Relaxed structures: Cmcm CaPtO3(110) on F-43m InP(110)

2 cells of CaPtO3(110) on 3 of InP(110), with [001] along [1-1-2]; the film is strained by −1.4% and −2.0% in the plane and +1.2% along its normal. The learned potential PET-MAD placed the film on the substrate, for up to three pairs of terminations. DFT then relaxed up to 6 Å on each side of the interface, with the rest of the substrate held and the rest of the film rigid, and the same atoms of each slab alone.

The interface (32 Ca, 33 In, 96 O, 33 P and 32 Pt atoms), relaxed in r2SCAN+rVV10:
226
Lattice="4.162 5.886 0 -8.3241 5.886 0 0 0 60.48" pbc="T T F"
P -2.083 4.235 7.274
P 2.079 4.235 7.274
P -2.083 10.121 7.274
In -4.165 5.468 7.935
In -0.003 5.468 7.935
In -4.165 11.354 7.935
In -2.078 2.93 9.495
In -6.24 8.816 9.495
In -2.078 8.816 9.495
P 0.002 1.466 9.595
P -4.16 7.352 9.595
P 0.002 7.352 9.595
P -2.08 4.383 11.628
P 2.082 4.383 11.628
P -2.08 10.269 11.628
In -4.16 5.865 11.689
In 0.002 5.865 11.689
In -4.16 11.752 11.689
P 0 1.472 13.735
In -2.081 2.943 13.735
In 2.081 2.943 13.735
P -4.162 7.357 13.735
P 0 7.357 13.735
In -2.081 8.829 13.735
In 0 0 15.816
P -6.243 4.414 15.816
P -2.081 4.415 15.816
P 2.081 4.415 15.816
In -4.162 5.886 15.816
In 0 5.886 15.816
P 0 1.472 17.897
In -2.081 2.943 17.897
In 2.081 2.943 17.897
P -4.162 7.357 17.897
P 0 7.357 17.897
In -2.081 8.829 17.897
In 0 0 19.978
P -6.243 4.414 19.978
P -2.081 4.415 19.978
P 2.081 4.415 19.978
In -4.162 5.886 19.978
In 0 5.886 19.978
P 0 1.472 22.059
In -2.081 2.943 22.059
In 2.081 2.943 22.059
P -4.162 7.357 22.059
P 0 7.357 22.059
In -2.081 8.829 22.059
In -4.244 5.716 23.967
P -2.056 4.449 24.121
In 0.068 5.854 24.105
P 2.151 4.419 24.198
P -2.196 10.217 24.183
In 0.001 0.115 24.251
P -4.314 7.101 26.023
In -2.168 8.415 26.024
P 0.168 7.467 26.071
P 0.067 1.699 26.329
In -1.982 3.209 26.342
In -6.058 8.893 26.359
In -4.692 5.465 27.896
P -2.597 9.769 28.135
In -0.302 6.443 28.276
P -4.738 10.142 28.331
P -2.214 4.689 28.427
In -0.68 0.922 28.663
O 1.528 6.153 29.397
O -2.421 9.21 29.643
O -0.704 2.68 29.786
O -4.847 5.924 29.833
Ca 1.266 3.829 30.199
O -3.677 3.021 30.296
O -7.843 6.07 30.318
Ca -2.815 6.9 30.323
Pt -1.968 4.001 30.694
Pt 0.108 7 30.748
Pt -6.156 7.131 30.734
Pt -4.078 9.971 30.748
O -0.293 5.064 31.11
O -4.48 8.088 31.185
Ca -5.177 4.275 31.54
Ca -1.085 1.27 31.704
O 2.762 4.757 31.909
O -3.048 5.265 31.921
O 1.069 2.365 32.014
O -1.363 7.682 31.966
O -3.219 9.842 32.639
O -1.548 3.339 32.684
O 1.027 6.835 32.841
O -5.585 6.211 32.978
Ca 0.626 4.452 33.139
Ca -3.552 7.363 33.183
O -4.344 3.553 33.534
O -0.169 0.626 33.605
Pt -2.667 4.57 33.837
Pt -4.746 10.478 33.846
Pt -6.807 7.521 33.875
Pt -0.574 7.519 33.852
O -0.991 5.595 34.146
O -5.14 8.56 34.154
Ca -1.827 1.79 34.631
Ca -5.976 4.704 34.612
O 0.329 2.903 34.998
O 2.04 5.247 34.996
O -3.794 5.806 35.011
O -2.151 8.196 34.984
O -2.275 3.87 35.736
O -6.437 6.813 35.736
O 0.204 7.383 35.736
O -3.958 10.326 35.736
Ca -0.102 4.973 36.121
Ca -4.263 7.916 36.121
O -0.944 1.158 36.598
O -5.106 4.101 36.598
Pt 0.74 2.173 36.873
Pt -3.422 5.116 36.873
Pt 2.819 5.116 36.873
Pt -1.343 8.059 36.873
O -1.739 6.131 37.15
O -5.901 9.075 37.15
Ca -2.583 2.316 37.627
Ca -6.745 5.259 37.627
O -0.407 3.419 38.008
O 1.272 5.793 38.008
O -4.569 6.362 38.008
O -2.89 8.736 38.008
O -3.044 4.414 38.765
O -7.206 7.357 38.765
O -0.565 7.926 38.765
O -4.727 10.869 38.765
Ca -0.87 5.517 39.149
Ca -5.032 8.46 39.149
O -1.713 1.701 39.626
O -5.875 4.644 39.626
Pt -0.029 2.717 39.902
Pt -4.191 5.66 39.902
Pt 2.05 5.66 39.901
Pt -2.111 8.603 39.901
O 1.654 3.732 40.179
O -2.508 6.675 40.179
Ca -3.352 2.859 40.655
Ca -7.514 5.802 40.655
O -1.176 3.962 41.037
O 0.504 6.337 41.036
O -5.338 6.905 41.037
O -3.658 9.28 41.036
O 0.349 2.015 41.793
O -3.813 4.958 41.793
O 2.828 5.527 41.793
O -1.334 8.47 41.793
Ca -1.639 6.061 42.178
Ca -5.801 9.004 42.178
O -2.482 2.245 42.654
O -6.644 5.188 42.654
Pt -0.798 3.261 42.93
Pt -4.96 6.204 42.93
Pt 1.282 6.204 42.929
Pt -2.88 9.147 42.929
O 0.885 4.276 43.207
O -3.277 7.219 43.207
Ca 0.041 0.46 43.684
Ca -4.12 3.403 43.684
O -1.945 4.506 44.065
O -0.265 6.88 44.064
O -6.107 7.449 44.065
O -4.427 9.823 44.064
O -0.42 2.558 44.821
O -4.582 5.501 44.821
O 2.059 6.071 44.821
O -2.102 9.014 44.821
Ca 1.754 3.662 45.206
Ca -2.408 6.604 45.206
O -3.251 2.789 45.683
O -7.413 5.732 45.683
Pt -1.567 3.804 45.958
Pt -5.729 6.747 45.958
Pt 0.513 6.747 45.958
Pt -3.649 9.691 45.958
O 0.116 4.82 46.235
O -4.046 7.763 46.235
Ca -0.727 1.004 46.712
Ca -4.889 3.947 46.712
O 1.448 2.107 47.093
O 3.128 4.481 47.093
O -2.713 5.05 47.093
O -1.034 7.424 47.093
O -1.188 3.102 47.85
O -5.351 6.045 47.85
O 1.291 6.615 47.85
O -2.871 9.558 47.85
Ca 0.95 4.23 48.272
Ca -3.212 7.173 48.272
O 0.145 0.386 48.695
O -4.017 3.329 48.695
Pt -2.332 4.349 48.99
Pt -6.494 7.292 48.99
Pt -0.258 7.286 48.989
Pt -4.42 10.229 48.989
O -0.663 5.37 49.362
O -4.825 8.313 49.362
Ca -1.564 1.589 49.676
Ca -5.727 4.532 49.676
O 0.656 2.619 50.061
O 2.371 5.046 50.062
O -3.506 5.562 50.061
O -1.791 7.989 50.062
O -2.005 3.721 50.901
O -6.167 6.664 50.901
O 0.443 7.188 50.901
O -3.719 10.131 50.901
O -0.755 1.022 51.645
O -4.917 3.965 51.645
Ca -0.045 4.936 51.641
Ca -4.207 7.879 51.641
Pt 0.867 2.13 51.982
Pt 2.905 5.012 51.987
Pt -3.295 5.073 51.982
Pt -1.258 7.955 51.987
O -1.727 6.125 52.474
O -5.889 9.068 52.474
Ca -2.315 2.126 52.75
Ca -6.477 5.069 52.75
O -0.248 3.072 53.178
O 1.642 5.751 53.18
O -4.41 6.015 53.178
O -2.52 8.694 53.18

The strained slab of Cmcm CaPtO3(110) alone (32 Ca, 96 O and 32 Pt atoms), relaxed in r2SCAN+rVV10:
160
Lattice="4.162 5.886 0 -8.3241 5.886 0 0 0 38.4" pbc="T T F"
O -0.604 2.91 7.503
O -4.766 5.854 7.503
O 1.67 6.126 7.503
O -2.492 9.069 7.503
Ca 1.481 3.848 7.901
Ca -2.681 6.791 7.901
O -3.306 2.818 8.163
O -7.468 5.761 8.163
Pt -1.721 3.873 8.662
Pt -5.883 6.816 8.662
Pt 0.39 6.859 8.662
Pt -3.772 9.802 8.662
Ca -0.811 1.054 9.017
Ca -4.973 3.997 9.017
O -0.083 4.954 9.002
O -4.245 7.897 9.002
O 1.156 2.271 9.729
O 2.859 4.68 9.727
O -3.006 5.214 9.729
O -1.303 7.623 9.727
O -1.493 3.356 10.567
O -5.655 6.299 10.567
O 0.951 6.815 10.567
O -3.211 9.758 10.567
Ca 0.737 4.374 10.95
Ca -3.425 7.317 10.95
O -0.177 0.605 11.266
O -4.339 3.548 11.266
Pt -2.66 4.565 11.635
Pt -6.822 7.508 11.635
Pt -0.577 7.513 11.635
Pt -4.739 10.456 11.635
O -0.965 5.577 11.923
O -5.127 8.52 11.923
Ca -1.788 1.744 12.357
Ca -5.95 4.688 12.357
O 0.34 2.859 12.773
O 2.033 5.257 12.772
O -3.822 5.802 12.773
O -2.129 8.2 12.772
O -2.271 3.863 13.518
O -6.433 6.806 13.518
O 0.209 7.375 13.518
O -3.954 10.318 13.518
Ca -0.097 4.966 13.903
Ca -4.259 7.909 13.903
O -0.94 1.15 14.38
O -5.102 4.093 14.38
Pt 0.744 2.166 14.655
Pt -3.418 5.109 14.655
Pt 2.824 5.109 14.655
Pt -1.338 8.052 14.655
O -1.735 6.124 14.932
O -5.897 9.067 14.932
Ca -2.578 2.308 15.409
Ca -6.74 5.251 15.409
O -0.402 3.411 15.79
O 1.277 5.785 15.79
O -4.565 6.354 15.79
O -2.885 8.728 15.79
O -3.04 4.406 16.547
O -7.202 7.349 16.547
O -0.561 7.919 16.547
O -4.722 10.862 16.547
Ca -0.866 5.51 16.931
Ca -5.028 8.453 16.931
O -1.709 1.694 17.408
O -5.871 4.637 17.408
Pt -0.025 2.709 17.684
Pt -4.187 5.652 17.684
Pt 2.055 5.653 17.683
Pt -2.107 8.596 17.683
O 1.659 3.725 17.96
O -2.503 6.668 17.96
Ca -3.347 2.852 18.437
Ca -7.509 5.795 18.437
O -1.171 3.955 18.819
O 0.508 6.329 18.818
O -5.333 6.898 18.819
O -3.654 9.272 18.818
O 0.353 2.007 19.575
O -3.808 4.95 19.575
O 2.833 5.52 19.575
O -1.329 8.463 19.575
Ca -1.635 6.053 19.959
Ca -5.797 8.996 19.959
O -2.478 2.237 20.436
O -6.64 5.181 20.436
Pt -0.794 3.253 20.712
Pt -4.956 6.196 20.712
Pt 1.286 6.196 20.711
Pt -2.876 9.139 20.711
O 0.89 4.268 20.989
O -3.272 7.211 20.989
Ca 0.046 0.452 21.465
Ca -4.116 3.396 21.465
O -1.94 4.499 21.847
O -0.261 6.873 21.846
O -6.102 7.442 21.847
O -4.423 9.816 21.846
O -0.415 2.551 22.603
O -4.577 5.494 22.603
O 2.064 6.063 22.603
O -2.098 9.006 22.603
Ca 1.758 3.654 22.988
Ca -2.404 6.597 22.988
O -3.247 2.781 23.465
O -7.409 5.724 23.465
Pt -1.563 3.797 23.74
Pt -5.725 6.74 23.74
Pt 0.517 6.74 23.74
Pt -3.645 9.683 23.74
O 0.121 4.812 24.017
O -4.041 7.755 24.017
Ca -0.723 0.996 24.494
Ca -4.885 3.939 24.494
O 1.453 2.099 24.875
O 3.132 4.473 24.875
O -2.709 5.042 24.875
O -1.03 7.417 24.875
O -1.184 3.095 25.632
O -5.346 6.038 25.632
O 1.295 6.607 25.632
O -2.867 9.55 25.632
Ca 0.954 4.223 26.054
Ca -3.208 7.165 26.054
O 0.149 0.378 26.477
O -4.013 3.321 26.477
Pt -2.327 4.341 26.772
Pt -6.489 7.284 26.772
Pt -0.253 7.278 26.771
Pt -4.415 10.221 26.771
O -0.658 5.362 27.144
O -4.82 8.305 27.144
Ca -1.56 1.582 27.457
Ca -5.722 4.525 27.457
O 0.66 2.612 27.843
O 2.375 5.038 27.844
O -3.502 5.555 27.843
O -1.787 7.981 27.844
O -2.001 3.714 28.683
O -6.163 6.657 28.683
O 0.447 7.18 28.683
O -3.715 10.123 28.683
O -0.75 1.015 29.427
O -4.912 3.958 29.427
Ca -0.04 4.928 29.423
Ca -4.202 7.871 29.423
Pt 0.871 2.122 29.764
Pt 2.909 5.005 29.769
Pt -3.291 5.065 29.764
Pt -1.253 7.948 29.769
O -1.723 6.118 30.256
O -5.885 9.061 30.256
Ca -2.311 2.118 30.532
Ca -6.473 5.061 30.532
O -0.243 3.064 30.96
O 1.646 5.744 30.962
O -4.405 6.008 30.96
O -2.515 8.687 30.962

The interface (32 Ca, 33 In, 96 O, 33 P and 32 Pt atoms), relaxed in r2SCAN+rVV10:
226
Lattice="4.162 5.886 0 -8.3241 5.886 0 0 0 60.48" pbc="T T F"
P -2.083 4.235 6.946
P 2.079 4.235 6.946
P -2.083 10.121 6.946
In -4.165 5.468 7.607
In -0.003 5.468 7.607
In -4.165 11.354 7.607
In -2.078 2.93 9.166
In -6.24 8.816 9.166
In -2.078 8.816 9.166
P 0.002 1.466 9.266
P -4.16 7.352 9.266
P 0.002 7.352 9.266
P -2.08 4.383 11.3
P 2.082 4.383 11.3
P -2.08 10.269 11.3
In -4.16 5.865 11.36
In 0.002 5.865 11.36
In -4.16 11.752 11.36
P 0 1.472 13.406
In -2.081 2.943 13.406
In 2.081 2.943 13.406
P -4.162 7.357 13.406
P 0 7.357 13.406
In -2.081 8.829 13.406
In 0 0 15.487
P -6.243 4.414 15.487
P -2.081 4.415 15.487
P 2.081 4.415 15.487
In -4.162 5.886 15.487
In 0 5.886 15.487
P 0 1.472 17.568
In -2.081 2.943 17.568
In 2.081 2.943 17.568
P -4.162 7.357 17.568
P 0 7.357 17.568
In -2.081 8.829 17.568
In 0 0 19.649
P -6.243 4.414 19.649
P -2.081 4.415 19.649
P 2.081 4.415 19.649
In -4.162 5.886 19.649
In 0 5.886 19.649
P 0 1.472 21.73
In -2.081 2.943 21.73
In 2.081 2.943 21.73
P -4.162 7.357 21.73
P 0 7.357 21.73
In -2.081 8.829 21.73
In 0.056 5.822 23.744
P -2.143 10.324 23.727
P -2.075 4.437 23.805
In -4.211 5.872 23.819
In 0 0.078 23.88
P 2.144 4.389 23.894
P 0.005 7.49 25.632
In -2.235 8.655 25.599
In -1.993 2.947 25.869
P 0.098 1.512 26.024
P -4.289 7.191 25.995
In 2.125 3.042 26.106
In 0.054 6.097 27.664
P -2.323 9.885 27.733
P -2.001 4.429 27.954
In -4.382 5.494 27.996
P 2.164 4.864 28.108
In -8.046 6.066 28.244
O -2.536 8.608 28.71
O -2.027 3.615 29.336
O -6.349 6.657 29.494
O 0.344 7.047 29.517
O -0.834 0.927 30.04
Ca -6.037 8.793 30.044
Ca -1.802 6.413 30.203
O -5.17 4.124 30.34
Pt -0.484 2.896 30.471
Pt 1.586 5.759 30.495
Pt -4.69 6.003 30.572
Pt -2.705 9.123 30.65
O -0.163 4.822 30.829
O -4.26 7.935 30.915
Ca -3.47 2.838 31.287
Ca -7.587 5.885 31.485
O 0.939 2.321 31.808
O 2.766 4.624 31.751
O -3.187 5.313 31.767
O -1.235 7.487 31.996
O 1.226 6.555 32.412
O -2.944 9.57 32.582
O -5.566 6.134 32.743
O -1.437 3.127 32.775
Ca -1.003 5.414 32.934
Ca -5.172 8.453 32.982
O -0.193 0.531 33.425
O -4.333 3.493 33.351
Pt 2.314 5.375 33.643
Pt 0.186 2.456 33.698
Pt -3.951 5.411 33.683
Pt -1.813 8.32 33.692
O 0.645 4.359 33.978
O -3.507 7.321 33.978
Ca -2.742 2.294 34.426
Ca -6.858 5.241 34.455
O -2.385 4.738 34.84
O -0.692 7.085 34.841
O -6.547 7.68 34.842
O -4.872 10.044 34.829
O -0.576 2.591 35.568
O -4.738 5.535 35.568
O 1.909 6.1 35.568
O -2.253 9.043 35.568
Ca -0.261 5.008 35.952
Ca -4.423 7.951 35.952
O -3.577 2.942 36.429
O -7.739 5.885 36.429
Pt 0.981 1.925 36.705
Pt -3.181 4.868 36.705
Pt 3.063 4.867 36.704
Pt -1.099 7.81 36.704
O 1.377 3.851 36.982
O -2.785 6.794 36.982
Ca -1.939 1.783 37.458
Ca -6.101 4.726 37.458
O -1.625 4.202 37.84
O 0.054 6.577 37.839
O -5.787 7.145 37.84
O -4.108 9.52 37.839
O 0.193 2.048 38.596
O -3.969 4.991 38.596
O 2.678 5.556 38.596
O -1.484 8.499 38.596
Ca 0.508 4.465 38.98
Ca -3.654 7.408 38.98
O -2.808 2.398 39.457
O -6.971 5.341 39.457
Pt -2.412 4.324 39.733
Pt -6.574 7.267 39.733
Pt -0.33 7.266 39.732
Pt -4.493 10.209 39.732
O 2.146 3.307 40.01
O -2.016 6.25 40.01
Ca -1.17 1.239 40.486
Ca -5.332 4.182 40.486
O -0.856 3.659 40.868
O 0.823 6.033 40.867
O -5.018 6.602 40.868
O -3.339 8.976 40.867
O 0.962 1.504 41.624
O -3.2 4.447 41.624
O 3.447 5.012 41.624
O -0.715 7.955 41.624
Ca 1.277 3.921 42.009
Ca -2.885 6.864 42.009
O -2.039 1.855 42.486
O -6.202 4.798 42.486
Pt -1.643 3.781 42.761
Pt -5.805 6.724 42.761
Pt 0.438 6.723 42.761
Pt -3.724 9.665 42.761
O -1.247 5.706 43.038
O -5.409 8.649 43.038
Ca -0.401 0.696 43.515
Ca -4.564 3.639 43.515
O -0.087 3.115 43.896
O 1.592 5.489 43.896
O -4.249 6.058 43.896
O -2.57 8.432 43.896
O -2.431 3.903 44.653
O -6.594 6.846 44.653
O 0.054 7.412 44.653
O -4.108 10.355 44.653
Ca 2.046 3.377 45.037
Ca -2.116 6.32 45.037
O -1.271 1.311 45.514
O -5.433 4.254 45.514
Pt -0.874 3.237 45.79
Pt -5.036 6.18 45.79
Pt 1.207 6.179 45.789
Pt -2.955 9.122 45.789
O -0.478 5.163 46.067
O -4.64 8.106 46.067
Ca -3.795 3.095 46.543
Ca -7.957 6.038 46.543
O 0.682 2.571 46.925
O 2.361 4.946 46.924
O -3.48 5.514 46.925
O -1.801 7.889 46.924
O -1.663 3.36 47.681
O -5.825 6.303 47.681
O 0.823 6.868 47.681
O -3.339 9.811 47.681
Ca -1.325 5.794 48.082
Ca -5.487 8.737 48.082
O -0.498 0.759 48.548
O -4.66 3.702 48.548
Pt -0.122 2.698 48.81
Pt -4.284 5.641 48.81
Pt 1.988 5.616 48.8
Pt -2.174 8.559 48.8
O 0.297 4.611 49.097
O -3.865 7.554 49.097
Ca -3.021 2.54 49.617
Ca -7.183 5.483 49.617
O 1.415 2.01 49.904
O -2.747 4.954 49.904
O -1.013 7.339 49.966
O -5.175 10.282 49.966
O 1.602 6.316 50.648
O -2.56 9.259 50.648
O -0.85 2.879 50.722
O -5.012 5.822 50.722
Ca -0.449 5.224 51.187
Ca -4.612 8.167 51.187
O -3.731 3.239 51.671
O -7.894 6.182 51.671
Pt 0.897 2.286 51.814
Pt -3.265 5.229 51.814
Pt 2.814 5.34 51.879
Pt -1.348 8.283 51.879
O 1.226 4.174 52.264
O -2.936 7.117 52.264
Ca -1.985 2.449 52.868
Ca -6.147 5.392 52.868
O -1.833 4.683 52.96
O -5.995 7.626 52.96
O 2.729 6.23 53.53
O -1.433 9.173 53.53

The strained slab of Cmcm CaPtO3(110) alone (32 Ca, 96 O and 32 Pt atoms), relaxed in r2SCAN+rVV10:
160
Lattice="4.162 5.886 0 -8.3241 5.886 0 0 0 38.4" pbc="T T F"
O -2.761 8.061 6.913
O -1.98 3.717 7.481
O 0.331 7.025 7.524
Ca -1.769 6.047 7.582
O -6.365 6.568 7.642
Ca -6.151 8.761 7.956
O -5.308 4.072 8.163
O -1.117 1.143 8.266
Pt -2.699 8.774 8.617
Pt -0.722 3.033 8.687
Pt -4.908 5.911 8.7
Pt 1.405 6.017 8.678
O -0.287 4.977 8.944
O -4.424 7.853 8.951
Ca -3.626 2.981 9.058
Ca -7.8 5.832 9.292
O 0.956 2.286 9.794
O 2.656 4.671 9.752
O -3.188 5.269 9.752
O -1.492 7.72 9.814
O -1.302 3.129 10.595
O -5.459 6.12 10.604
O 1.136 6.57 10.57
O -2.995 9.632 10.556
Ca -1.1 5.561 10.915
Ca -5.172 8.54 10.948
O -4.325 3.481 11.299
O -0.183 0.517 11.375
Pt 0.224 2.443 11.684
Pt -3.928 5.399 11.662
Pt 2.298 5.372 11.672
Pt -1.851 8.373 11.67
O 0.598 4.378 11.938
O -3.536 7.34 11.951
Ca -2.73 2.321 12.388
Ca -6.871 5.25 12.4
O -2.384 4.707 12.799
O -0.697 7.103 12.797
O -6.541 7.66 12.805
O -4.861 10.043 12.812
O -0.57 2.584 13.548
O -4.732 5.527 13.548
O 1.915 6.092 13.548
O -2.247 9.035 13.548
Ca -0.255 5 13.933
Ca -4.417 7.943 13.933
O -3.572 2.934 14.41
O -7.734 5.877 14.41
Pt 0.987 1.917 14.685
Pt -3.175 4.86 14.685
Pt 3.068 4.859 14.685
Pt -1.094 7.802 14.685
O 1.383 3.843 14.962
O -2.779 6.786 14.962
Ca -1.934 1.775 15.439
Ca -6.096 4.718 15.439
O -1.619 4.194 15.82
O 0.06 6.569 15.82
O -5.781 7.137 15.82
O -4.102 9.512 15.82
O 0.198 2.04 16.577
O -3.964 4.983 16.577
O 2.684 5.548 16.577
O -1.478 8.491 16.577
Ca 0.514 4.457 16.961
Ca -3.648 7.4 16.961
O -2.803 2.39 17.438
O -6.965 5.333 17.438
Pt -2.406 4.316 17.714
Pt -6.569 7.259 17.714
Pt -0.325 7.258 17.713
Pt -4.487 10.201 17.713
O 2.152 3.299 17.991
O -2.01 6.242 17.991
Ca -1.165 1.232 18.467
Ca -5.327 4.175 18.467
O -0.85 3.651 18.849
O 0.829 6.025 18.848
O -5.012 6.594 18.849
O -3.333 8.968 18.848
O 0.967 1.496 19.605
O -3.195 4.439 19.605
O 3.453 5.004 19.605
O -0.709 7.947 19.605
Ca 1.283 3.913 19.99
Ca -2.879 6.856 19.99
O -2.034 1.847 20.466
O -6.196 4.79 20.466
Pt -1.637 3.773 20.742
Pt -5.8 6.716 20.742
Pt 0.444 6.715 20.741
Pt -3.718 9.658 20.741
O -1.241 5.698 21.019
O -5.403 8.641 21.019
Ca -0.396 0.688 21.495
Ca -4.558 3.631 21.495
O -0.081 3.107 21.877
O 1.598 5.481 21.876
O -4.243 6.05 21.877
O -2.564 8.425 21.876
O -2.426 3.896 22.633
O -6.588 6.838 22.633
O 0.06 7.404 22.633
O -4.103 10.347 22.633
Ca 2.052 3.369 23.018
Ca -2.11 6.312 23.018
O -1.265 1.303 23.495
O -5.427 4.246 23.495
Pt -0.869 3.229 23.77
Pt -5.031 6.172 23.77
Pt 1.213 6.171 23.77
Pt -2.949 9.114 23.77
O -0.472 5.155 24.047
O -4.634 8.098 24.047
Ca -3.789 3.087 24.524
Ca -7.951 6.03 24.524
O 0.688 2.563 24.905
O 2.366 4.938 24.905
O -3.474 5.506 24.905
O -1.795 7.881 24.905
O -1.657 3.352 25.662
O -5.819 6.295 25.662
O 0.828 6.86 25.662
O -3.334 9.803 25.662
Ca -1.319 5.786 26.063
Ca -5.481 8.729 26.063
O -0.492 0.751 26.529
O -4.654 3.695 26.529
Pt -0.116 2.69 26.791
Pt -4.278 5.633 26.791
Pt 1.994 5.608 26.78
Pt -2.168 8.551 26.78
O 0.303 4.603 27.078
O -3.859 7.546 27.078
Ca -3.015 2.532 27.597
Ca -7.177 5.475 27.597
O -2.741 4.946 27.885
O -1.007 7.331 27.947
O -6.903 7.889 27.885
O -5.169 10.274 27.947
O 1.607 6.308 28.629
O -2.555 9.251 28.629
O -0.844 2.871 28.702
O -5.006 5.814 28.702
Ca -0.444 5.216 29.168
Ca -4.606 8.159 29.168
O -3.726 3.231 29.651
O -7.888 6.174 29.651
Pt 0.903 2.278 29.795
Pt -3.259 5.221 29.795
Pt 2.82 5.332 29.859
Pt -1.342 8.275 29.859
O 1.231 4.166 30.245
O -2.931 7.109 30.245
Ca -1.979 2.441 30.849
Ca -6.141 5.384 30.849
O -1.827 4.675 30.94
O -5.989 7.618 30.94
O 2.735 6.222 31.511
O -1.427 9.165 31.511
